Relaxed structures from a DFT study of a Si dangling bond (backed by two Si and one O) near the interface of Al-doped HfO2/SiO2 on Si(001)

They can include metastable forms and reference structures, such as a clean host or a free molecule. Learned potentials proposed many of the starting structures, and made any amorphous part.

A periodic cell (Al4H3Hf30O130Si122, net moment 1 μB), relaxed in r2SCAN:
289
Lattice="10.8885 0 0 0 10.8885 0 1.0586 -0.7859 38.2747" pbc="T T T"
O 2.99 2.785 0.13
Si 9.413 9.181 0.283
Si 1.969 1.542 0.395
Si 9.966 4.239 0.455
Si 1.235 6.491 0.515
Si 7.266 6.909 0.546
Si 6.474 0.756 0.559
Si 4.116 3.837 0.648
Si 4.826 9.924 0.631
Si 0.238 2.599 1.661
Si 0.117 8.121 1.732
Si 8.332 10.764 1.689
Si 5.655 2.574 1.842
Si 2.888 5.419 1.825
Si 8.425 5.355 1.834
Si 5.7 8.113 1.815
Si 3.007 10.839 1.776
Si 9.731 1.263 3.023
Si 1.566 9.461 3.049
Si 1.552 3.972 3.135
Si 7.034 3.981 3.129
Si 4.286 6.771 3.134
Si 4.275 1.29 3.245
Si 9.729 6.757 3.196
Si 7.07 9.423 3.201
Si 0.211 -0.069 4.426
Si 5.673 -0.09 4.53
Si 8.409 2.628 4.459
Si 2.908 2.663 4.544
Si 0.215 5.361 4.496
Si 5.657 5.372 4.464
Si 2.914 8.124 4.472
Si 8.386 8.08 4.574
Si 7.038 1.296 5.847
Si 4.301 4.031 5.848
Si 1.581 6.736 5.837
Si 9.768 9.471 5.847
Si 1.542 1.281 5.857
Si 9.734 4.005 5.853
Si 6.996 6.715 5.883
Si 4.279 9.455 5.87
Si 2.919 -0.065 7.225
Si 8.396 -0.063 7.194
Si 0.201 2.652 7.222
Si 5.661 2.66 7.195
Si 2.95 5.393 7.197
Si 8.372 5.359 7.23
Si 0.218 8.093 7.199
Si 5.635 8.09 7.23
Si 4.3 1.309 8.573
Si 9.728 1.286 8.576
Si 1.591 4.032 8.55
Si 7.002 4.005 8.583
Si 4.279 6.731 8.592
Si 9.74 6.748 8.579
Si 1.552 9.45 8.573
Si 7.022 9.479 8.552
Si 11.074 -0.084 9.934
Si 5.678 -0.047 9.931
Si 8.356 2.629 9.925
Si 2.934 2.676 9.929
Si 5.647 5.373 9.94
Si 11.135 5.392 9.92
Si 2.91 8.1 9.926
Si 8.366 8.129 9.926
Si 9.756 3.994 11.21
Si 4.288 9.466 11.238
Si 1.563 1.285 11.252
Si 4.295 4.02 11.317
Si 1.576 6.763 11.331
Si 6.993 6.776 11.27
Si 9.698 9.485 11.337
Si 7.029 1.294 11.351
Si 8.43 5.4 12.508
Si 2.96 -0.045 12.587
Si 11.055 2.606 12.596
Si 5.591 8.123 12.64
Si 5.668 2.675 12.691
Si 2.97 5.411 12.681
Si 11.075 8.133 12.678
Si 8.351 -0.068 12.775
Si 1.545 4.004 13.878
Si 7.063 4.133 13.913
Si 4.307 1.28 14.02
Si 9.696 6.739 13.978
Si 1.592 9.514 13.968
Si 9.733 1.318 14.126
Si 4.305 6.753 14.117
Si 6.911 9.448 14.084
Si 2.75 2.53 15.217
Si 10.889 5.127 15.201
Si 6.232 5.896 15.223
Si 7.885 7.63 15.172
Si 0.591 0.247 15.34
Si 8.584 3.036 15.292
Si 3.041 8.319 15.368
Si 5.274 10.54 15.44
O 1.651 1.424 15.754
O 9.762 4.078 15.751
O 4.158 9.41 15.854
O 0.815 5.63 16.512
H 8.232 7.96 16.573
O 7.793 2.666 16.674
O 2.274 7.788 16.716
O 6.146 5.402 16.786
O 11.17 10.438 16.789
O 5.705 0.292 16.865
Si 1.182 6.863 17.474
O 9.723 1.433 17.832
O 10.703 7.647 17.816
Si 8.304 2.14 18.115
Si 10.515 0.079 18.16
O 4.019 5.151 18.213
Si 5.574 5.576 18.274
Si 6.01 0.117 18.451
O 7.235 1.134 18.737
O 6.513 9.503 18.727
O 9.513 9.818 18.686
O 5.709 7.084 18.816
O 1.762 6.293 18.866
O 8.276 7.57 18.979
Si 9.741 8.237 18.965
O 8.541 3.291 19.225
O 6.325 4.612 19.318
O 0.676 0.397 19.367
O 4.802 0.49 19.446
Si 2.919 5.294 19.381
Si 6.799 8.097 19.44
O 2.293 3.825 19.715
Si 7.551 4.098 20.211
O 10.434 8.078 20.416
O 3.598 5.907 20.72
O 8.46 5.323 20.803
Si 11.148 0.746 20.895
O 9.518 0.978 20.951
O 6.733 8.159 21.053
Si 2.256 3.099 21.159
O 6.834 0.187 21.323
Hf 4.851 0.72 21.419
O 0.948 2.137 21.356
O 6.912 3.227 21.437
O 3.568 2.257 21.497
Si 8.299 0.453 21.851
O 0.627 10.398 21.878
Si 9.069 5.681 22.246
O 1.89 7.891 22.191
Hf 10.864 8.568 22.235
O 3.832 10.168 22.201
O 2.076 4.3 22.265
O 10.624 5.434 22.526
Hf 2.981 6.321 22.525
Al 7.59 8.479 22.49
O 8.827 9.854 22.506
O 8.937 7.296 22.653
O 8.12 1.331 23.228
O 8.146 4.794 23.28
O 5.303 1.519 23.42
Hf 6.795 2.948 23.404
O 4.194 7.556 23.508
Al 0.827 4.451 23.572
Hf 2.893 9.338 23.656
O 6.934 8.903 24.076
O 0.782 8.776 24.248
O 5.133 3.839 24.323
O 1.878 5.774 24.282
O 10.377 3.751 24.595
Hf 8.513 -0.299 24.674
O 2.687 0.356 24.656
O 10.289 0.565 24.659
O 2.005 3.179 24.654
Hf 3.846 2.145 24.771
Hf 8.74 5.039 25.248
Hf 5.553 7.851 25.242
O 6.926 6.13 25.295
Hf 11.21 2.066 25.441
O 7.52 3.362 25.379
O 3.952 9.203 25.434
O 10.189 6.269 25.77
O 7.568 0.795 25.887
O 4.3 6.212 25.936
Hf 11.016 8.123 26.027
O 9.277 9.262 26.018
Hf 5.706 4.684 26.148
Hf 2.474 5.165 26.085
O 4.456 1.237 26.47
O 3.858 3.709 26.621
Hf 2.985 -0.264 26.717
O 1.62 1.433 26.84
O 1.528 6.749 27.017
O 6.299 8.452 27.023
O 0.958 4.231 27.14
O 1.432 9.287 27.128
Hf 8.069 2.202 27.193
O 10.083 2.183 27.175
O 8.674 4.596 27.346
O 6.253 3.197 27.591
O 6.113 5.804 27.911
O 9.985 7.631 27.871
Hf 10.412 5.615 27.998
Hf 8.702 9.23 28.028
O 3.837 9.04 28.22
O 7.94 0.314 28.341
Hf 4.431 2.336 28.334
Hf 0.989 2.558 28.497
O 3.079 0.724 28.617
Hf 5.614 7.638 28.732
Hf 2.042 7.931 28.663
O 3.618 6.567 29.015
O 2.776 3.355 29.107
O 10.21 9.964 29.051
Hf 7.1 4.659 29.203
O 7.634 8.212 29.349
O 7.965 2.775 29.429
O 5.421 0.885 29.497
O 10.831 4.039 29.474
O 11.658 6.539 29.607
O 5.218 3.838 29.835
O 8.918 5.718 29.768
Hf 3.855 -0.603 29.93
Hf 7.408 1.021 30.088
O 1.875 9.427 30.134
Hf 3.604 4.979 30.226
O 11.725 1.48 30.29
O 6.455 6.272 30.453
O 5.055 8.645 30.483
Hf 10.953 -0.451 30.75
Al 8.085 7.055 30.746
Hf 10.931 5.308 31.042
O 8.925 0.157 31.141
O 1.974 4.806 31.453
O 3.82 -0.095 31.816
O 6.567 0.278 31.84
O 4.044 6.116 31.811
Al 1.22 2.173 31.906
O 9.473 6.588 32.036
O 7.49 8.227 32.004
O 10.108 9.136 32.226
Hf 5.434 7.601 32.268
O 10.878 3.439 32.361
O 0.936 7.03 32.528
O 11.468 0.635 32.632
O 2.759 2.45 32.64
Si 5.154 -0.014 32.684
Hf 7.984 9.997 32.757
Si 10.385 7.671 32.898
O 7.281 3.434 33.133
O 6.283 6.04 33.214
Hf 2.559 5.996 33.252
O 5.669 9.451 33.263
O 3.521 7.98 33.353
O 5.122 1.37 33.494
O 4.686 3.914 33.521
O 9.161 1.4 33.597
Si 3.945 2.471 33.716
Si 6.191 4.542 33.744
Si 10.689 0.917 34.034
Si 10.955 3.699 34.031
Si 8.295 2.707 34.201
O 1.068 4.899 34.216
O 10.11 7.952 34.492
O 11.413 2.234 34.647
O 9.419 3.837 34.561
O 3.479 -0.454 34.665
O 7.618 -0.483 34.681
Si 3.211 8.842 34.708
O 10.664 -0.375 34.978
O 3.489 5.842 35
O 1.629 8.606 34.978
O 3.511 2.103 35.248
O 6.607 4.566 35.291
O 7.485 2.041 35.418
Si 11.018 8.979 35.428
Si 7.078 0.513 35.842
Si 3.88 0.624 35.847
O 4.05 8.207 35.93
O 5.47 0.45 36.15
Si 3.916 6.63 36.325
Si 6.379 4.937 36.822
O 5.318 6.143 36.953
O 10.864 8.876 37.021
O 2.906 0.234 37.099
O 7.853 0.225 37.233
H 10.364 2.906 37.515
O 7.766 5.405 37.47
O 2.807 6.511 37.479
H 5.614 8.827 37.487
O 5.849 3.616 37.559
O 1.252 4.566 38.239
O 9.382 7.226 38.251

A periodic cell (Al4H3Hf30O130Si122, charge +1), relaxed in r2SCAN:
289
Lattice="10.8885 0 0 0 10.8885 0 1.0586 -0.7859 38.2747" pbc="T T T"
O 2.989 2.796 0.148
Si 9.416 9.187 0.279
Si 1.972 1.548 0.392
Si 9.969 4.244 0.451
Si 1.239 6.499 0.511
Si 7.266 6.913 0.543
Si 6.475 0.761 0.554
Si 4.122 3.845 0.648
Si 4.827 9.93 0.627
Si 0.241 2.605 1.659
Si 0.12 8.128 1.73
Si 8.334 10.77 1.685
Si 5.659 2.579 1.841
Si 2.892 5.427 1.823
Si 8.429 5.36 1.832
Si 5.702 8.12 1.812
Si 3.011 10.846 1.775
Si 9.732 1.269 3.018
Si 1.569 9.467 3.044
Si 1.556 3.979 3.13
Si 7.038 3.986 3.125
Si 4.289 6.779 3.131
Si 4.279 1.296 3.243
Si 9.733 6.763 3.192
Si 7.072 9.43 3.196
Si 0.213 -0.063 4.419
Si 5.677 -0.084 4.525
Si 8.412 2.634 4.454
Si 2.913 2.672 4.54
Si 0.22 5.367 4.49
Si 5.662 5.38 4.458
Si 2.917 8.131 4.468
Si 8.389 8.087 4.569
Si 1.546 1.288 5.846
Si 7.042 1.302 5.841
Si 4.308 4.041 5.845
Si 9.738 4.011 5.845
Si 1.584 6.742 5.831
Si 9.772 9.477 5.841
Si 7 6.722 5.876
Si 4.282 9.461 5.863
Si 2.921 -0.057 7.214
Si 8.399 -0.057 7.188
Si 0.205 2.657 7.211
Si 5.668 2.668 7.19
Si 2.955 5.403 7.192
Si 8.378 5.366 7.22
Si 0.221 8.098 7.193
Si 5.639 8.097 7.222
Si 1.593 4.036 8.537
Si 7.026 9.483 8.545
Si 4.302 1.315 8.561
Si 9.736 1.291 8.566
Si 7.012 4.013 8.577
Si 4.286 6.744 8.587
Si 9.741 6.754 8.572
Si 1.555 9.459 8.562
Si 11.07 -0.086 9.926
Si 5.681 -0.037 9.918
Si 8.37 2.634 9.916
Si 2.936 2.681 9.915
Si 5.659 5.386 9.931
Si 11.142 5.396 9.907
Si 2.913 8.118 9.918
Si 8.367 8.132 9.921
Si 1.561 1.29 11.235
Si 9.76 4.01 11.206
Si 4.301 9.476 11.235
Si 7.04 1.297 11.332
Si 4.3 4.027 11.294
Si 1.577 6.777 11.31
Si 6.998 6.783 11.273
Si 9.696 9.484 11.335
Si 8.434 5.407 12.516
Si 2.935 -0.053 12.58
Si 11.035 2.581 12.589
Si 3 5.447 12.648
Si 5.593 8.129 12.645
Si 5.699 2.705 12.658
Si 11.073 8.125 12.67
Si 8.342 -0.069 12.769
Si 1.5 4.103 13.821
Si 7.072 4.14 13.922
Si 4.411 1.241 13.982
Si 9.691 6.747 13.991
Si 1.586 9.492 13.971
Si 9.708 1.31 14.136
Si 4.311 6.762 14.125
Si 6.917 9.443 14.094
Si 2.612 2.375 14.796
Si 10.858 5.144 15.243
Si 6.227 5.893 15.239
Si 7.882 7.629 15.194
Si 0.546 0.198 15.333
Si 8.571 3.029 15.313
Si 3.034 8.309 15.381
Si 5.294 10.506 15.483
O 1.643 1.416 15.641
O 9.764 4.062 15.765
O 4.144 9.411 15.86
O 0.835 5.615 16.522
H 8.227 7.962 16.593
O 7.781 2.66 16.687
O 2.262 7.782 16.717
O 6.126 5.384 16.787
O 11.214 10.458 16.813
O 5.696 0.298 16.883
Si 1.181 6.856 17.497
O 9.722 1.426 17.811
O 10.691 7.627 17.809
Si 8.306 2.131 18.131
Si 10.515 0.081 18.18
O 4.013 5.13 18.219
Si 5.568 5.562 18.289
Si 6.008 0.109 18.483
O 7.245 1.116 18.74
O 6.504 9.487 18.712
O 9.51 9.806 18.656
O 5.706 7.075 18.808
O 1.772 6.294 18.877
O 8.271 7.565 18.967
Si 9.737 8.229 18.97
O 8.546 3.286 19.229
O 6.335 4.598 19.313
O 0.668 0.399 19.381
Si 2.92 5.282 19.402
Si 6.795 8.087 19.443
O 4.797 0.491 19.455
O 2.274 3.821 19.717
Si 7.555 4.091 20.224
O 10.436 8.083 20.41
O 3.611 5.893 20.728
O 8.462 5.32 20.802
Si 11.137 0.743 20.916
O 9.505 0.965 20.946
O 6.734 8.152 21.051
Si 2.243 3.094 21.167
O 6.826 0.176 21.316
Hf 4.843 0.717 21.445
O 0.93 2.138 21.365
O 6.913 3.219 21.439
O 3.555 2.246 21.479
Si 8.287 0.444 21.857
O 0.62 10.391 21.887
O 1.885 7.881 22.186
Hf 10.863 8.557 22.247
O 3.825 10.159 22.205
O 2.073 4.296 22.268
Si 9.069 5.676 22.251
O 10.626 5.434 22.524
Hf 2.98 6.32 22.538
Al 7.586 8.474 22.496
O 8.82 9.848 22.507
O 8.937 7.294 22.647
O 8.108 1.325 23.228
O 8.144 4.793 23.281
O 5.294 1.52 23.419
Hf 6.793 2.949 23.417
O 4.189 7.554 23.512
Al 0.824 4.45 23.579
Hf 2.888 9.339 23.672
O 6.928 8.898 24.078
O 0.779 8.771 24.247
O 5.131 3.836 24.326
O 1.879 5.773 24.283
O 10.372 3.751 24.595
Hf 8.512 -0.3 24.682
O 2.691 0.352 24.659
O 10.284 0.569 24.658
O 2 3.178 24.657
Hf 3.839 2.148 24.791
Hf 8.739 5.039 25.257
O 6.924 6.128 25.298
Hf 5.552 7.848 25.253
Hf 11.203 2.068 25.45
O 7.518 3.359 25.381
O 3.948 9.198 25.441
O 10.192 6.269 25.762
O 7.565 0.794 25.891
O 4.297 6.209 25.94
Hf 11.012 8.12 26.036
O 9.277 9.263 26.023
Hf 2.471 5.163 26.092
Hf 5.705 4.684 26.155
O 4.457 1.233 26.48
O 3.855 3.703 26.619
Hf 2.985 -0.266 26.729
O 1.622 1.431 26.84
O 1.523 6.744 27.025
O 6.298 8.451 27.028
O 0.955 4.224 27.139
O 1.431 9.283 27.132
Hf 8.068 2.199 27.201
O 10.082 2.179 27.182
O 8.676 4.596 27.347
O 6.252 3.197 27.595
O 6.112 5.803 27.915
O 9.98 7.625 27.868
Hf 10.415 5.61 28.005
Hf 8.702 9.228 28.035
O 3.836 9.044 28.225
O 7.941 0.313 28.346
Hf 4.433 2.334 28.345
Hf 0.994 2.553 28.504
O 3.074 0.727 28.627
Hf 5.615 7.638 28.74
Hf 2.042 7.931 28.67
O 3.618 6.568 29.021
O 2.778 3.358 29.109
O 10.211 9.955 29.059
Hf 7.099 4.659 29.209
O 7.964 2.774 29.431
O 7.633 8.21 29.353
O 5.421 0.884 29.502
O 10.836 4.038 29.477
O 11.655 6.541 29.612
O 5.219 3.836 29.841
O 8.918 5.715 29.773
Hf 3.853 -0.602 29.938
Hf 7.409 1.02 30.093
O 1.875 9.425 30.14
Hf 3.606 4.98 30.232
O 11.725 1.479 30.295
O 6.454 6.272 30.456
O 5.054 8.646 30.488
Hf 10.954 -0.453 30.756
Al 8.086 7.054 30.751
Hf 10.931 5.307 31.048
O 8.925 0.156 31.146
O 1.975 4.809 31.459
O 3.821 -0.093 31.824
O 6.569 0.281 31.846
O 4.046 6.117 31.817
Al 1.222 2.172 31.911
O 9.473 6.588 32.042
O 7.491 8.228 32.007
O 10.108 9.137 32.236
Hf 5.436 7.603 32.272
O 10.881 3.439 32.367
O 0.937 7.03 32.535
O 11.47 0.634 32.638
O 2.761 2.451 32.645
Si 5.157 -0.013 32.689
Hf 7.986 9.997 32.76
Si 10.385 7.671 32.903
O 7.285 3.436 33.136
O 6.288 6.042 33.216
Hf 2.56 5.996 33.255
O 5.67 9.452 33.269
O 3.523 7.98 33.359
O 5.124 1.369 33.505
O 4.69 3.915 33.522
O 9.163 1.401 33.603
Si 3.947 2.474 33.718
Si 6.194 4.545 33.742
Si 10.691 0.919 34.039
Si 10.959 3.7 34.037
Si 8.299 2.71 34.203
O 1.074 4.898 34.226
O 10.114 7.951 34.5
O 9.423 3.838 34.568
O 3.481 -0.452 34.67
O 7.619 -0.482 34.688
O 11.415 2.234 34.655
Si 3.215 8.843 34.711
O 10.666 -0.373 34.985
O 3.494 5.841 35.007
O 1.635 8.607 34.99
O 3.514 2.109 35.254
O 6.606 4.572 35.293
O 7.487 2.047 35.422
Si 11.022 8.982 35.428
Si 7.079 0.519 35.84
Si 3.885 0.629 35.845
O 4.059 8.211 35.934
O 5.472 0.456 36.163
Si 3.922 6.635 36.324
Si 6.38 4.942 36.82
O 5.319 6.145 36.968
O 10.867 8.881 37.026
O 2.911 0.242 37.102
O 7.856 0.233 37.236
H 10.365 2.91 37.514
O 7.768 5.409 37.472
O 2.812 6.524 37.484
H 5.608 8.829 37.486
O 5.858 3.62 37.564
O 1.256 4.571 38.244
O 9.385 7.231 38.261

A periodic cell (Al4H3Hf30O130Si122, charge +1), relaxed in HSE06:
289
Lattice="10.8885 0 0 0 10.8885 0 1.0586 -0.7859 38.2747" pbc="T T T"
O 0.204 5.352 0.002
O 8.331 8.02 0.008
O 2.993 2.806 0.174
Si 9.421 9.187 0.287
Si 1.985 1.554 0.408
Si 9.974 4.242 0.475
Si 1.244 6.492 0.535
Si 6.479 0.758 0.573
Si 7.272 6.919 0.562
Si 4.127 3.849 0.671
Si 4.83 9.932 0.658
Si 0.25 2.604 1.675
Si 0.123 8.129 1.74
Si 8.34 10.768 1.697
Si 3.016 -0.035 1.798
Si 2.895 5.426 1.848
Si 8.433 5.363 1.847
Si 5.709 8.123 1.834
Si 5.664 2.577 1.857
Si 9.736 1.269 3.027
Si 1.559 3.977 3.146
Si 7.041 3.988 3.136
Si 4.293 6.782 3.147
Si 1.571 9.47 3.054
Si 9.737 6.767 3.202
Si 7.079 9.433 3.208
Si 4.284 1.3 3.259
Si 0.215 -0.062 4.426
Si 5.681 -0.083 4.533
Si 8.416 2.634 4.459
Si 0.222 5.369 4.498
Si 5.665 5.38 4.466
Si 2.918 8.135 4.475
Si 2.917 2.674 4.552
Si 8.393 8.089 4.578
Si 7.045 1.305 5.844
Si 4.31 4.043 5.85
Si 9.74 4.013 5.848
Si 1.586 6.745 5.834
Si 9.774 9.479 5.846
Si 1.547 1.288 5.85
Si 7.002 6.723 5.88
Si 4.284 9.464 5.867
Si 2.922 -0.055 7.214
Si 8.4 -0.056 7.188
Si 0.207 2.658 7.21
Si 5.67 2.67 7.188
Si 2.956 5.406 7.191
Si 8.379 5.367 7.22
Si 0.222 8.1 7.192
Si 5.64 8.098 7.22
Si 1.593 4.039 8.532
Si 7.025 9.486 8.54
Si 4.304 1.317 8.555
Si 9.737 1.292 8.561
Si 7.012 4.014 8.572
Si 4.286 6.746 8.582
Si 9.742 6.756 8.566
Si 1.555 9.462 8.557
Si 11.07 -0.084 9.918
Si 5.682 -0.034 9.909
Si 8.369 2.634 9.905
Si 2.937 2.683 9.904
Si 5.659 5.387 9.921
Si 11.141 5.399 9.898
Si 2.913 8.12 9.906
Si 8.366 8.134 9.911
Si 1.56 1.295 11.222
Si 9.756 4.011 11.19
Si 4.298 9.48 11.217
Si 7.041 1.299 11.32
Si 4.301 4.027 11.28
Si 1.576 6.78 11.295
Si 6.996 6.786 11.259
Si 9.693 9.486 11.321
Si 8.428 5.405 12.497
Si 2.934 -0.051 12.56
Si 11.033 2.589 12.569
Si 5.7 2.707 12.641
Si 3.001 5.45 12.624
Si 5.592 8.134 12.623
Si 11.07 8.128 12.651
Si 8.342 -0.067 12.754
Si 1.497 4.111 13.794
Si 7.07 4.141 13.91
Si 1.581 9.498 13.948
Si 4.416 1.235 13.956
Si 9.688 6.745 13.961
Si 9.709 1.316 14.114
Si 4.311 6.768 14.095
Si 6.914 9.443 14.071
Si 2.607 2.368 14.745
Si 10.855 5.148 15.217
Si 6.22 5.898 15.215
Si 7.879 7.624 15.16
Si 0.545 0.208 15.31
Si 8.573 3.032 15.295
Si 3.03 8.309 15.348
Si 5.289 10.499 15.46
O 1.646 1.423 15.604
O 9.769 4.062 15.732
O 4.138 9.408 15.822
O 0.825 5.623 16.494
H 8.232 7.953 16.556
O 7.789 2.671 16.671
O 2.257 7.779 16.678
O 6.102 5.411 16.766
O 11.219 10.483 16.794
O 5.683 0.282 16.863
Si 1.181 6.858 17.469
O 9.707 1.425 17.795
O 10.698 7.628 17.797
Si 8.296 2.131 18.115
Si 10.514 0.09 18.161
O 4.024 5.12 18.23
Si 5.574 5.566 18.279
Si 5.998 0.101 18.461
O 9.522 9.806 18.628
O 7.226 1.118 18.705
O 6.504 9.484 18.697
O 1.784 6.298 18.841
O 5.716 7.071 18.813
O 8.278 7.575 18.951
Si 9.745 8.233 18.954
O 8.539 3.268 19.227
O 6.357 4.601 19.287
O 0.652 0.414 19.37
O 4.79 0.472 19.436
Si 2.915 5.286 19.391
Si 6.804 8.091 19.433
O 2.248 3.838 19.707
Si 7.558 4.089 20.216
O 10.437 8.095 20.395
O 3.585 5.898 20.723
O 8.472 5.309 20.797
Si 11.121 0.753 20.904
O 9.492 0.964 20.951
O 6.75 8.162 21.039
Si 2.23 3.096 21.147
O 6.817 0.192 21.308
O 0.915 2.146 21.348
Hf 4.828 0.715 21.425
O 3.539 2.239 21.424
O 6.907 3.239 21.438
Si 8.274 0.443 21.858
O 0.609 10.404 21.871
Si 9.075 5.67 22.244
O 1.874 7.893 22.185
Hf 10.86 8.571 22.231
O 3.816 10.169 22.209
O 2.075 4.28 22.269
O 10.628 5.419 22.514
Hf 2.957 6.323 22.531
Al 7.589 8.465 22.494
O 8.808 9.851 22.512
O 8.947 7.29 22.63
O 8.092 1.318 23.23
O 8.149 4.8 23.281
O 5.272 1.539 23.394
Hf 6.785 2.951 23.411
O 4.164 7.554 23.507
Al 0.821 4.443 23.573
Hf 2.881 9.342 23.671
O 6.926 8.873 24.072
O 0.762 8.772 24.237
O 5.134 3.823 24.338
O 1.869 5.766 24.275
O 10.378 3.755 24.599
Hf 8.519 -0.297 24.688
O 2.69 0.356 24.671
O 10.276 0.586 24.674
O 2.001 3.183 24.672
Hf 3.838 2.146 24.797
Hf 5.535 7.837 25.246
Hf 8.73 5.035 25.26
O 6.916 6.114 25.301
O 7.518 3.358 25.379
O 3.937 9.195 25.435
Hf 11.203 2.077 25.468
O 10.174 6.267 25.788
O 7.576 0.793 25.899
O 4.288 6.192 25.924
Hf 11.013 8.113 26.034
O 9.279 9.265 26.035
Hf 2.463 5.149 26.085
Hf 5.7 4.681 26.16
O 4.451 1.233 26.483
O 3.853 3.7 26.622
Hf 2.985 -0.267 26.733
O 1.615 1.431 26.857
O 1.523 6.736 27.02
O 6.252 8.429 27.021
O 0.951 4.22 27.148
O 1.433 9.275 27.123
Hf 8.066 2.199 27.209
O 10.079 2.184 27.193
O 8.666 4.594 27.353
O 6.25 3.193 27.595
O 6.098 5.796 27.92
O 10.015 7.643 27.88
Hf 10.412 5.613 28.009
Hf 8.732 9.241 28.052
O 3.819 9.043 28.236
Hf 4.433 2.332 28.349
O 7.943 0.315 28.357
Hf 0.989 2.56 28.518
O 3.085 0.722 28.628
Hf 5.605 7.632 28.742
Hf 2.029 7.932 28.668
O 3.607 6.571 29.032
O 2.779 3.355 29.116
O 10.221 9.974 29.08
Hf 7.096 4.657 29.206
O 7.638 8.209 29.338
O 7.948 2.77 29.437
O 5.42 0.885 29.512
O 10.832 4.044 29.484
O 11.654 6.53 29.611
O 5.213 3.842 29.837
O 8.915 5.718 29.774
Hf 3.848 -0.609 29.945
Hf 7.403 1.016 30.104
O 1.87 9.426 30.144
Hf 3.6 4.98 30.236
O 0.842 1.487 30.318
O 6.454 6.277 30.453
O 5.053 8.643 30.49
Al 8.086 7.058 30.741
Hf 10.956 -0.444 30.78
Hf 10.933 5.311 31.054
O 8.917 0.149 31.165
O 1.974 4.815 31.467
O 3.823 -0.108 31.833
O 4.045 6.108 31.828
O 6.564 0.276 31.852
Al 1.229 2.178 31.933
O 9.481 6.597 32.037
O 7.492 8.218 32.003
O 10.108 9.139 32.248
Hf 5.443 7.587 32.271
O 10.888 3.442 32.385
O 0.935 7.028 32.543
Si 5.156 -0.026 32.695
O 11.474 0.64 32.654
O 2.771 2.454 32.659
Hf 7.973 9.987 32.767
Si 10.387 7.673 32.908
O 7.3 3.431 33.167
O 6.288 6.025 33.224
Hf 2.559 5.997 33.267
O 5.686 9.441 33.263
O 3.534 7.969 33.381
O 5.121 1.35 33.515
O 9.176 1.408 33.629
O 4.708 3.896 33.554
Si 3.956 2.462 33.733
Si 6.205 4.536 33.767
Si 10.7 0.923 34.058
Si 10.967 3.699 34.052
Si 8.314 2.71 34.233
O 1.076 4.899 34.234
O 10.123 7.956 34.504
O 9.437 3.837 34.593
O 3.504 -0.471 34.694
O 7.622 -0.479 34.696
O 11.427 2.236 34.668
Si 3.223 8.829 34.731
O 10.68 -0.371 34.998
O 3.482 5.838 35.022
O 1.64 8.609 35
O 3.519 2.09 35.263
O 6.623 4.57 35.315
O 7.508 2.041 35.45
Si 11.029 8.982 35.437
Si 7.091 0.514 35.856
Si 3.901 0.618 35.859
O 4.053 8.197 35.959
O 5.486 0.456 36.175
Si 3.917 6.621 36.339
Si 6.387 4.945 36.839
O 5.319 6.139 36.97
O 10.87 8.876 37.033
O 2.935 0.244 37.123
O 7.856 0.22 37.255
H 10.375 2.908 37.537
O 7.767 5.422 37.494
O 2.82 6.503 37.505
H 5.598 8.827 37.521
O 5.869 3.631 37.596
